Relaxed structures: P63mc CuI(11-20) on I-42d CuGaSe2(101)

2 cells of CuI(11-20) on 3 of CuGaSe2(101), with [0001] along [11-1]; the film is strained by +4.7% and −2.5% in the plane and −1.2% along its normal. The learned potential PET-MAD placed the film on the substrate, for up to three pairs of terminations. DFT then relaxed up to 6 Å on each side of the interface, with the rest of the substrate held and the rest of the film rigid, and the same atoms of each slab alone.

The interface (66 Cu, 30 Ga, 36 I and 60 Se atoms), relaxed in r2SCAN+rVV10:
192
Lattice="-2.7971 6.1885 0 -13.9858 -6.1885 0 0 0 56" pbc="T T F"
Se -15.368 -0.883 6.785
Se -9.774 -0.883 6.785
Se -4.179 -0.883 6.785
Se -12.672 -3.274 7.796
Se -9.874 2.914 7.796
Se -4.28 2.914 7.796
Ga -14.379 0.838 7.973
Ga -8.784 0.838 7.973
Ga -3.19 0.838 7.973
Ga -11.201 -1.532 8.57
Ga -5.606 -1.532 8.57
Ga -2.809 4.657 8.57
Se -12.502 0.423 9.349
Se -6.907 0.423 9.349
Se -1.313 0.423 9.349
Cu -13.873 -3.852 9.79
Cu -11.076 2.336 9.79
Cu -5.482 2.336 9.79
Se -15.382 -2.083 10.486
Se -9.787 -2.083 10.486
Se -6.99 4.105 10.486
Cu -14.018 -0.21 11.102
Cu -8.424 -0.21 11.102
Cu -2.829 -0.21 11.102
Se -12.592 -4.522 11.721
Se -9.795 1.666 11.721
Se -4.201 1.666 11.721
Ga -11.189 -2.662 12.362
Ga -8.392 3.527 12.362
Ga -2.797 3.527 12.362
Se -12.609 -0.798 12.985
Se -7.015 -0.798 12.985
Se -4.217 5.39 12.985
Ga -13.986 -5.124 13.609
Ga -11.189 1.065 13.609
Ga -5.594 1.065 13.609
Se -9.79 -3.251 14.252
Se -6.993 2.938 14.252
Se -1.399 2.938 14.252
Cu -13.986 -1.397 14.857
Cu -8.392 -1.397 14.857
Cu -5.594 4.791 14.857
Se -15.363 0.466 15.48
Se -9.768 0.466 15.48
Se -4.174 0.466 15.48
Cu -11.189 -3.859 16.104
Cu -8.392 2.329 16.104
Cu -2.797 2.329 16.104
Se -12.587 -2.006 16.709
Se -6.993 -2.006 16.709
Se -4.196 4.183 16.709
Ga -11.189 -0.133 17.352
Ga -5.594 -0.133 17.352
Ga -2.797 6.055 17.352
Se -12.609 1.73 17.976
Se -7.014 1.73 17.976
Se -1.42 1.73 17.976
Ga -13.986 -2.595 18.599
Ga -8.392 -2.595 18.599
Ga -5.594 3.593 18.599
Se -15.384 -0.722 19.242
Se -9.79 -0.722 19.242
Se -4.196 -0.722 19.242
Cu -13.986 1.131 19.847
Cu -8.392 1.131 19.847
Cu -2.797 1.131 19.847
Se -12.566 -3.194 20.471
Se -9.768 2.994 20.471
Se -4.174 2.994 20.471
Cu -11.189 -1.331 21.094
Cu -5.594 -1.331 21.094
Cu -2.797 4.858 21.094
Se -12.587 0.523 21.699
Se -6.993 0.523 21.699
Se -1.399 0.523 21.699
Ga -13.986 -3.793 22.342
Ga -11.189 2.396 22.342
Ga -5.594 2.396 22.342
Se -15.406 -1.93 22.966
Se -9.812 -1.93 22.966
Se -7.014 4.259 22.966
Ga -13.986 -0.066 23.59
Ga -8.392 -0.066 23.59
Ga -2.797 -0.066 23.59
Se -12.587 -4.382 24.233
Se -9.79 1.806 24.233
Se -4.196 1.806 24.233
Cu -11.189 -2.529 24.837
Cu -8.392 3.66 24.837
Cu -2.797 3.66 24.837
Se -12.566 -0.665 25.461
Se -6.971 -0.665 25.461
Se -4.174 5.523 25.461
Cu -13.973 -5.008 26.087
Cu -11.17 1.177 26.088
Cu -5.569 1.174 26.103
Se -9.743 -3.116 26.623
Se -6.997 3.016 26.675
Se -1.39 3.026 26.685
Ga -13.984 -1.298 27.327
Ga -8.386 -1.236 27.328
Ga -5.62 4.895 27.305
Se -15.355 0.61 27.933
Se -9.811 0.606 27.968
Se -4.222 0.58 27.995
Ga -11.14 -3.656 28.5
Ga -2.732 2.407 28.615
Ga -8.344 2.473 28.623
Se -4.163 4.314 29.148
Se -12.572 -1.849 29.236
Se -6.863 -1.714 29.168
Cu -0.28 0.268 29.462
Cu -11.198 0.091 29.795
Cu -5.658 0.341 29.874
Cu -8.432 -2.817 30.354
Se -12.777 1.76 30.423
Cu -5.568 2.963 30.408
Cu -13.641 -3.388 30.617
Se -1.669 1.706 30.639
Se -7.463 1.664 30.68
Cu -9.979 -3.028 32.422
I -4.955 -0.649 32.384
I -10.874 -0.32 32.496
Cu -3.103 1.169 32.484
Cu -6.873 3.122 32.523
I -12.417 -4.064 32.846
I -4.271 3.451 32.81
Cu -13.232 0.464 33.123
Cu -6.556 -0.585 34.431
I -8.445 -2.492 34.471
Cu -10.297 1.28 34.472
I -14.694 -1.281 34.615
I -7.706 1.726 34.577
I -1.703 0.818 34.699
Cu -3.29 4.751 34.849
Cu -13.796 -3.652 34.985
Cu -9.984 -2.158 36.579
I -5.148 -0.817 36.635
Cu -13.754 -0.063 36.693
I -11.154 0.162 36.668
Cu -6.868 3.022 36.668
I -11.97 -3.871 36.782
Cu -3.242 0.936 36.768
I -4.277 3.301 36.765
Cu -13.617 -3.684 38.768
I -8.571 -2.335 38.771
I -14.712 -1.34 38.771
Cu -6.624 -0.589 38.768
I -1.578 0.759 38.771
Cu -10.314 1.489 38.771
I -7.719 1.754 38.771
Cu -3.321 4.583 38.771
I -12.067 -3.882 40.852
Cu -10.121 -2.136 40.85
I -5.075 -0.788 40.852
Cu -13.811 -0.058 40.853
I -11.216 0.207 40.853
Cu -3.128 0.958 40.85
Cu -6.818 3.036 40.853
I -4.223 3.301 40.853
Cu -13.617 -3.684 42.932
I -8.571 -2.335 42.934
I -14.712 -1.34 42.935
Cu -6.624 -0.589 42.932
I -1.578 0.759 42.934
Cu -10.314 1.489 42.935
I -7.719 1.754 42.935
Cu -3.321 4.583 42.935
I -11.966 -3.975 44.919
I -4.973 -0.88 44.919
I -11.216 0.068 44.912
I -4.223 3.163 44.912
Cu -10.056 -2.245 45.222
Cu -13.779 -0.178 45.224
Cu -3.063 0.849 45.222
Cu -6.786 2.916 45.224
I -8.275 -2.456 47.029
I -14.822 -1.643 47.022
I -1.283 0.638 47.029
I -7.829 1.451 47.022
Cu -13.026 -3.414 47.191
Cu -6.034 -0.32 47.191
Cu -10.909 1.214 47.187
Cu -3.916 4.309 47.187
Cu -10.669 -2.463 47.917
Cu -13.209 0.114 47.924
Cu -3.676 0.631 47.917
Cu -6.216 3.208 47.924
I -11.846 -4.322 49.208
I -4.854 -1.228 49.208
I -11.041 -0.24 49.219
I -4.048 2.854 49.219

The strained slab of P63mc CuI(11-20) alone (36 Cu and 36 I atoms), relaxed in r2SCAN+rVV10:
72
Lattice="-2.7971 6.1885 0 -13.9858 -6.1885 0 0 0 30.24" pbc="T T F"
I -12.191 -4.315 6.627
I -3.83 3.103 6.607
I -4.484 -1.14 7.139
I -11.34 -0.47 7.143
Cu -13.635 0.291 8.06
Cu -3.529 1.079 8.096
Cu -5.82 2.982 8.24
Cu -10.765 -2.934 8.27
Cu -13.178 -3.812 8.915
Cu -5.68 0.146 8.94
Cu -11.524 1.271 8.948
Cu -3.55 4.128 8.912
I -8.35 -2.457 8.976
I -7.773 1.5 8.974
I -14.796 -1.741 9.11
I -1.233 0.538 9.107
Cu -3.086 0.852 10.849
Cu -10.042 -2.267 10.873
Cu -13.77 -0.165 10.852
Cu -6.793 2.885 10.876
I -11.974 -3.981 11.17
I -4.974 -0.904 11.199
I -11.204 0.051 11.206
I -4.224 3.161 11.182
Cu -13.621 -3.682 13.161
I -8.575 -2.333 13.163
I -14.716 -1.338 13.163
Cu -6.628 -0.587 13.161
I -1.582 0.761 13.163
Cu -10.318 1.491 13.163
I -7.723 1.756 13.163
Cu -3.325 4.585 13.163
I -12.071 -3.881 15.245
Cu -10.125 -2.135 15.243
I -5.079 -0.786 15.245
Cu -13.815 -0.056 15.245
I -11.22 0.209 15.245
Cu -3.132 0.96 15.243
Cu -6.822 3.038 15.245
I -4.227 3.303 15.245
Cu -13.621 -3.682 17.324
I -8.575 -2.333 17.327
I -14.716 -1.338 17.327
Cu -6.628 -0.587 17.324
I -1.582 0.761 17.327
Cu -10.318 1.491 17.327
I -7.723 1.756 17.327
Cu -3.325 4.585 17.327
I -11.97 -3.973 19.311
I -4.977 -0.878 19.311
I -11.22 0.07 19.305
I -4.227 3.164 19.305
Cu -10.06 -2.243 19.614
Cu -13.783 -0.177 19.617
Cu -3.067 0.851 19.614
Cu -6.79 2.918 19.617
I -8.28 -2.454 21.421
I -14.826 -1.641 21.414
I -1.287 0.64 21.421
I -7.833 1.453 21.414
Cu -13.031 -3.413 21.583
Cu -6.038 -0.318 21.583
Cu -10.913 1.216 21.579
Cu -3.92 4.311 21.579
Cu -10.673 -2.461 22.309
Cu -13.213 0.116 22.316
Cu -3.68 0.633 22.309
Cu -6.221 3.21 22.316
I -11.851 -4.32 23.6
I -4.858 -1.226 23.6
I -11.045 -0.238 23.612
I -4.053 2.856 23.612

The interface (66 Cu, 30 Ga, 36 I and 60 Se atoms), relaxed in r2SCAN+rVV10:
192
Lattice="-2.7971 6.1885 0 -13.9858 -6.1885 0 0 0 56" pbc="T T F"
Se -12.968 1.667 6.722
Se -7.374 1.667 6.722
Se -1.78 1.667 6.722
Cu -14.066 -5.806 7.412
Cu -11.269 0.382 7.412
Cu -5.675 0.382 7.412
Cu -14.308 -3.24 8.008
Cu -8.714 -3.24 8.008
Cu -5.917 2.949 8.008
Se -15.28 -0.962 8.305
Se -9.686 -0.962 8.305
Se -4.092 -0.962 8.305
Ga -13.901 1.01 8.813
Ga -8.307 1.01 8.813
Ga -2.712 1.01 8.813
Se -12.566 -3.348 9.558
Se -9.768 2.841 9.558
Se -4.174 2.84 9.558
Ga -11.184 -1.436 10.155
Ga -5.59 -1.436 10.155
Ga -2.793 4.752 10.155
Se -12.591 0.419 10.793
Se -6.996 0.419 10.793
Se -1.402 0.419 10.793
Cu -13.991 -3.923 11.397
Cu -11.194 2.265 11.397
Cu -5.6 2.265 11.397
Se -15.363 -2.063 12.02
Se -9.768 -2.063 12.02
Se -6.971 4.126 12.02
Cu -13.986 -0.2 12.644
Cu -8.392 -0.199 12.644
Cu -2.797 -0.199 12.644
Se -12.587 -4.535 13.249
Se -9.79 1.654 13.249
Se -4.196 1.654 13.249
Ga -11.189 -2.662 13.892
Ga -8.392 3.527 13.892
Ga -2.797 3.527 13.892
Se -12.609 -0.798 14.516
Se -7.015 -0.798 14.516
Se -4.217 5.39 14.516
Ga -13.986 -5.124 15.139
Ga -11.189 1.065 15.139
Ga -5.594 1.065 15.139
Se -9.79 -3.251 15.783
Se -6.993 2.938 15.783
Se -1.399 2.938 15.783
Cu -13.986 -1.397 16.387
Cu -8.392 -1.397 16.387
Cu -5.594 4.791 16.387
Se -15.363 0.466 17.011
Se -9.768 0.466 17.011
Se -4.174 0.466 17.011
Cu -11.189 -3.859 17.634
Cu -8.392 2.329 17.634
Cu -2.797 2.329 17.634
Se -12.587 -2.006 18.239
Se -6.993 -2.006 18.239
Se -4.196 4.183 18.239
Ga -11.189 -0.133 18.882
Ga -5.594 -0.133 18.882
Ga -2.797 6.055 18.882
Se -12.609 1.73 19.506
Se -7.014 1.73 19.506
Se -1.42 1.73 19.506
Ga -13.986 -2.595 20.13
Ga -8.392 -2.595 20.13
Ga -5.594 3.593 20.13
Se -15.384 -0.722 20.773
Se -9.79 -0.722 20.773
Se -4.196 -0.722 20.773
Cu -13.986 1.131 21.377
Cu -8.392 1.131 21.377
Cu -2.797 1.131 21.377
Se -12.566 -3.194 22.001
Se -9.768 2.994 22.001
Se -4.174 2.994 22.001
Cu -11.189 -1.331 22.625
Cu -5.594 -1.331 22.625
Cu -2.797 4.858 22.625
Se -12.587 0.523 23.229
Se -6.993 0.523 23.229
Se -1.399 0.523 23.229
Ga -13.986 -3.793 23.872
Ga -11.189 2.396 23.872
Ga -5.594 2.396 23.872
Se -15.406 -1.93 24.496
Se -9.812 -1.93 24.496
Se -7.014 4.259 24.496
Ga -13.986 -0.066 25.12
Ga -8.392 -0.066 25.12
Ga -2.797 -0.066 25.12
Se -12.573 -4.37 25.762
Se -9.78 1.81 25.752
Se -4.18 1.808 25.759
Cu -11.152 -2.532 26.423
Cu -8.381 3.666 26.386
Cu -2.79 3.665 26.378
Se -12.573 -0.67 27.001
Se -6.987 -0.66 26.971
Se -4.167 5.53 26.989
Cu -13.961 -4.987 27.625
Cu -11.096 1.108 27.615
Cu -5.496 1.112 27.632
Se -6.92 2.983 28.146
Se -15.355 -3.115 28.222
Se -9.633 -3.125 28.191
Ga -14.007 -1.205 28.893
Ga -8.408 -1.095 28.906
Ga -5.61 4.94 28.854
Se -12.695 -5.614 29.544
Ga -11.534 -3.589 29.487
Se -4.224 0.546 29.564
Se -9.921 0.625 29.62
Ga -8.552 2.578 29.858
Ga -2.925 2.479 29.958
Se -6.59 -1.47 30.425
Se -12.521 -1.849 30.712
Se -4.482 4.071 30.786
I -1.795 1.71 32.427
Cu -13.862 -2.677 32.483
I -7.912 1.946 32.544
Cu -3.711 5.443 32.525
I -9.258 -2.053 32.789
Cu -6.739 -1.374 32.824
I -15.192 -0.511 32.94
Cu -10.183 2.548 33.58
Cu -7.64 3.706 34.363
Cu -3.436 1.918 34.467
I -5.42 -0.01 34.583
I -4.788 4.092 34.589
I -12.606 -3.142 34.765
I -11.65 0.785 34.788
Cu -10.583 -1.554 34.903
Cu -14.249 0.766 34.945
Cu -6.979 0.188 36.684
I -2.098 1.521 36.672
Cu -10.679 2.232 36.681
I -8.096 2.529 36.7
Cu -3.871 5.323 36.675
Cu -14.152 -2.93 36.82
I -8.897 -1.583 36.842
I -15.259 -0.608 36.89
I -12.502 -3.095 38.832
Cu -10.556 -1.349 38.83
I -5.51 -0.001 38.832
Cu -14.246 0.729 38.833
I -11.65 0.994 38.833
Cu -3.563 1.745 38.83
Cu -7.253 3.824 38.833
I -4.658 4.089 38.833
Cu -14.052 -2.896 40.912
I -9.006 -1.548 40.914
I -15.147 -0.553 40.915
Cu -7.059 0.198 40.912
I -2.013 1.546 40.914
Cu -10.749 2.276 40.915
I -8.154 2.542 40.915
Cu -3.756 5.371 40.915
I -12.502 -3.095 42.996
Cu -10.556 -1.349 42.994
I -5.51 -0.001 42.996
Cu -14.246 0.729 42.997
I -11.65 0.994 42.996
Cu -3.563 1.745 42.994
Cu -7.253 3.824 42.997
I -4.658 4.089 42.996
I -8.904 -1.64 44.981
I -15.147 -0.691 44.974
I -1.911 1.454 44.981
I -8.154 2.403 44.974
Cu -13.987 -3.005 45.284
Cu -6.994 0.09 45.284
Cu -10.718 2.156 45.286
Cu -3.725 5.25 45.286
I -12.207 -3.216 47.09
I -5.214 -0.121 47.09
I -11.76 0.691 47.084
I -4.768 3.786 47.084
Cu -14.841 0.455 47.249
Cu -7.848 3.549 47.249
Cu -9.965 -1.08 47.253
Cu -2.972 2.014 47.253
Cu -14.6 -3.223 47.979
Cu -7.607 -0.129 47.979
Cu -10.148 2.448 47.986
Cu -3.155 5.543 47.986
I -8.785 -1.987 49.27
I -14.973 -1 49.281
I -1.792 1.107 49.27
I -7.98 2.094 49.281
